Relaxed point defects in TiCu2ZnS4 (P-42m)

Each is one defect in a periodic cell, named by the atoms that it adds and removes. Nearby atoms may have rearranged, and its site needn't be the most stable one. Unless it was free, the lattice is the bulk crystal's, which may come from another functional.

P in place of one S atom (Cu32PS63Ti16Zn16, charge -1), relaxed in r2SCAN:
128
Lattice="0 10.9188 -10.1986 10.9188 0 -10.1986 -10.9188 0 -10.1986" pbc="T T T"
S 1.349 9.565 -26.754
Cu 0.004 8.19 -25.487
S 1.344 6.798 -24.231
S -1.336 9.582 -24.234
S 4.113 9.571 -24.235
Zn -2.723 8.196 -22.951
Zn 2.733 8.186 -22.951
S -1.351 6.807 -21.662
S 4.105 6.802 -21.656
S -4.112 9.568 -21.662
S 1.341 9.571 -21.66
S 6.782 9.566 -21.672
S 1.347 4.117 -21.649
Cu 0.009 2.705 -20.388
Ti -5.46 5.459 -20.393
Cu -2.732 5.462 -20.391
Ti -0.007 5.451 -20.409
Cu 2.728 5.456 -20.381
Cu -5.456 8.186 -20.389
Cu -0.002 8.184 -20.394
Cu 5.453 8.185 -20.395
Ti -5.468 10.912 -20.408
Cu -2.734 10.916 -20.393
Ti -0.004 10.915 -20.403
Cu 2.725 10.916 -20.395
Ti 5.454 10.915 -20.404
Cu 8.182 10.91 -20.419
S 9.555 9.555 -19.16
P 1.312 1.311 -19.134
S -1.346 4.115 -19.142
S 4.13 4.129 -19.117
S -4.115 6.802 -19.129
S 1.332 6.797 -19.129
S 6.804 6.803 -19.135
S -6.802 9.571 -19.141
S -1.345 9.572 -19.136
S 4.109 9.571 -19.133
Zn -2.722 2.723 -17.871
Zn 2.661 2.674 -17.921
Zn -8.196 8.196 -17.869
Zn 2.718 8.18 -17.854
Zn 8.216 8.215 -17.879
Zn -2.731 8.188 -17.841
S -1.354 1.35 -16.554
S -4.115 4.109 -16.563
S 6.808 4.115 -16.557
S -6.81 6.804 -16.56
S -1.345 6.803 -16.559
S 4.113 6.81 -16.555
S 9.575 6.81 -16.555
S -4.118 9.574 -16.561
S 1.343 9.576 -16.556
S 6.809 9.575 -16.557
S 4.127 1.358 -16.538
S 1.353 4.131 -16.538
Cu -2.729 0.004 -15.289
Ti 0.001 0.002 -15.319
Cu 2.732 0.001 -15.301
Ti 5.458 0.007 -15.298
Cu -5.462 2.728 -15.295
Cu -0.001 2.734 -15.3
Cu 5.467 2.737 -15.282
Cu -8.19 5.456 -15.294
Ti -5.462 5.457 -15.306
Cu -2.731 5.456 -15.298
Ti 0.005 5.461 -15.293
Cu 2.737 5.469 -15.28
Ti 5.461 5.462 -15.305
Cu 8.189 5.464 -15.297
Cu -5.463 8.188 -15.297
Cu -0.003 8.188 -15.294
Cu 5.464 8.189 -15.297
Cu -2.731 10.915 -15.294
Ti -0.002 10.918 -15.29
Ti 5.46 10.917 -15.306
S -4.12 1.343 -14.033
S 1.342 1.343 -14.045
S 6.806 1.341 -14.033
S -6.806 4.112 -14.036
S -1.348 4.113 -14.035
S 4.123 4.123 -14.027
S 9.578 4.121 -14.04
S -4.118 6.8 -14.04
S 1.342 6.807 -14.03
S 6.806 6.805 -14.037
S -1.349 9.568 -14.04
S 4.123 9.577 -14.04
Zn -2.734 2.733 -12.751
Zn 2.727 2.727 -12.76
Zn -8.195 2.724 -12.724
Zn 8.201 2.725 -12.733
Zn -2.731 8.189 -12.742
Zn 2.727 8.201 -12.731
S -1.349 1.342 -11.46
S 4.107 1.345 -11.461
S 9.532 1.345 -11.498
S -4.118 4.106 -11.458
S 1.344 4.108 -11.462
S 6.796 4.122 -11.46
S -1.354 6.784 -11.471
S 4.122 6.797 -11.458
S 1.345 9.533 -11.498
S -6.802 1.347 -11.448
Cu -8.213 0.007 -10.189
Cu -5.463 2.728 -10.182
Cu -0.003 2.725 -10.196
Cu 5.457 2.727 -10.197
Ti -5.462 5.458 -10.201
Cu -2.733 5.453 -10.196
Ti -0.005 5.455 -10.205
Cu 2.728 5.457 -10.197
Cu -0.008 8.182 -10.219
S -4.121 1.331 -8.93
S 1.339 1.338 -8.936
S 6.801 1.337 -8.946
S -1.346 4.108 -8.934
S 4.112 4.11 -8.935
S 1.338 6.8 -8.945
Zn -2.738 2.718 -7.655
Zn 2.726 2.726 -7.653
S -1.344 1.343 -6.356
S 4.113 1.345 -6.363
S 1.345 4.114 -6.364
Cu 2.73 0.001 -5.095
Cu 0.002 2.73 -5.095
Ti -0.002 5.461 -5.107
S 1.347 1.346 -3.837
Ti 0.01 0.01 -0.035

P in place of one S atom (Cu32PS63Ti16Zn16, charge +1), relaxed in r2SCAN:
128
Lattice="0 10.9188 -10.1986 10.9188 0 -10.1986 -10.9188 0 -10.1986" pbc="T T T"
S 1.335 9.587 -26.752
Cu -0.008 8.188 -25.482
Cu -2.71 10.903 -25.517
Ti 0.004 10.917 -25.466
Cu 2.719 10.917 -25.469
S 1.335 6.785 -24.224
S -1.349 9.566 -24.219
S 4.117 9.574 -24.226
Zn 2.747 8.17 -22.951
Zn -2.692 8.156 -22.907
S -1.218 6.698 -21.684
S 4.026 6.741 -21.59
S -4.103 9.533 -21.632
S 1.366 9.539 -21.647
S 6.784 9.538 -21.622
S 1.497 3.579 -21.132
Cu -2.745 5.532 -20.448
Cu 0.051 8.125 -20.396
Cu -5.556 8.195 -20.415
Cu 5.402 8.17 -20.379
Ti -5.426 10.903 -20.384
Cu -2.707 10.867 -20.379
Ti 0.01 10.884 -20.397
Cu 2.73 10.915 -20.383
Ti 5.453 10.906 -20.377
Ti 0.006 5.367 -20.291
Cu 8.175 10.86 -20.334
Cu -0.581 2.623 -20.223
Cu 2.76 5.336 -20.23
P 1.456 1.83 -19.636
S -4.149 6.839 -19.176
S 6.83 6.826 -19.15
S -6.916 9.636 -19.205
S 1.345 6.736 -19.09
S -1.315 9.509 -19.142
S 4.099 9.569 -19.113
S 9.719 9.663 -19.143
S 4.298 4.131 -19.023
S -1.513 4.229 -19.033
Zn 2.74 2.761 -17.875
Zn -2.743 8.168 -17.853
Zn 8.257 8.227 -17.921
Zn -8.196 8.204 -17.837
Zn 2.751 8.184 -17.8
Zn -2.811 2.681 -17.723
S -1.303 1.339 -16.573
S 4.066 1.342 -16.575
S -6.811 6.809 -16.554
S 9.571 6.818 -16.562
S -4.132 9.561 -16.581
S 6.841 9.559 -16.59
S -4.159 4.123 -16.512
S 1.347 4.118 -16.543
S 6.829 4.117 -16.526
S -1.373 6.792 -16.541
S 4.143 6.799 -16.546
S 1.342 9.559 -16.545
Cu 0.016 2.727 -15.282
Cu 5.424 2.733 -15.322
Cu -2.745 5.45 -15.26
Cu -8.2 5.459 -15.303
Ti -5.484 5.473 -15.261
Ti -0.009 5.452 -15.293
Cu 2.735 5.469 -15.292
Ti 5.475 5.457 -15.271
Cu 8.207 5.478 -15.269
Cu -5.459 8.188 -15.286
Cu -0.022 8.182 -15.29
Cu 5.509 8.185 -15.304
Ti -5.489 10.909 -15.343
Ti -0.01 10.911 -15.306
Cu 2.73 10.91 -15.277
Ti 5.48 10.915 -15.347
Cu -5.497 2.728 -15.247
S -4.1 1.33 -14.059
S 6.76 1.326 -14.077
S -1.374 9.579 -14.053
S 4.157 9.576 -14.055
S 1.345 1.342 -14.007
S -6.845 4.136 -13.994
S -1.343 4.103 -14.024
S 4.106 4.112 -14.038
S 9.618 4.126 -14.018
S -4.127 6.809 -14.007
S 1.329 6.799 -14.038
S 6.824 6.81 -14.009
Zn 8.11 2.771 -12.867
Zn -8.115 2.629 -12.805
Zn 2.762 8.168 -12.823
Zn -2.709 2.697 -12.744
Zn 2.744 2.723 -12.729
Zn -2.726 8.19 -12.734
S 9.391 1.286 -11.55
S -6.658 1.339 -11.52
S -4.071 4.117 -11.467
S 1.34 4.103 -11.454
S 6.806 4.124 -11.475
S -1.319 6.83 -11.452
S 4.09 6.78 -11.489
S 1.376 9.558 -11.549
S -1.341 1.314 -11.444
S 4.124 1.336 -11.443
Cu -8.223 0.153 -10.309
Cu -5.372 2.725 -10.177
Cu -0.007 2.717 -10.185
Cu 5.486 2.727 -10.193
Cu 2.726 5.441 -10.196
Ti -5.412 5.46 -10.215
Cu -2.701 5.476 -10.197
Ti 0.012 5.466 -10.2
Ti 5.446 5.46 -10.223
Cu 0.067 8.21 -10.213
S -4.078 1.31 -8.915
S 1.335 1.325 -8.93
S 6.804 1.335 -8.915
S -1.333 4.124 -8.933
S 4.126 4.111 -8.942
S 1.362 6.812 -8.939
Zn 2.729 2.721 -7.673
Zn -2.719 2.748 -7.649
S -1.338 1.349 -6.364
S 1.351 4.107 -6.374
S 4.093 1.356 -6.341
Cu -2.746 0.003 -5.127
Cu 0.012 2.727 -5.096
Ti 0.007 5.462 -5.133
S 1.326 1.333 -3.82
Ti -0.001 0.028 -0.223
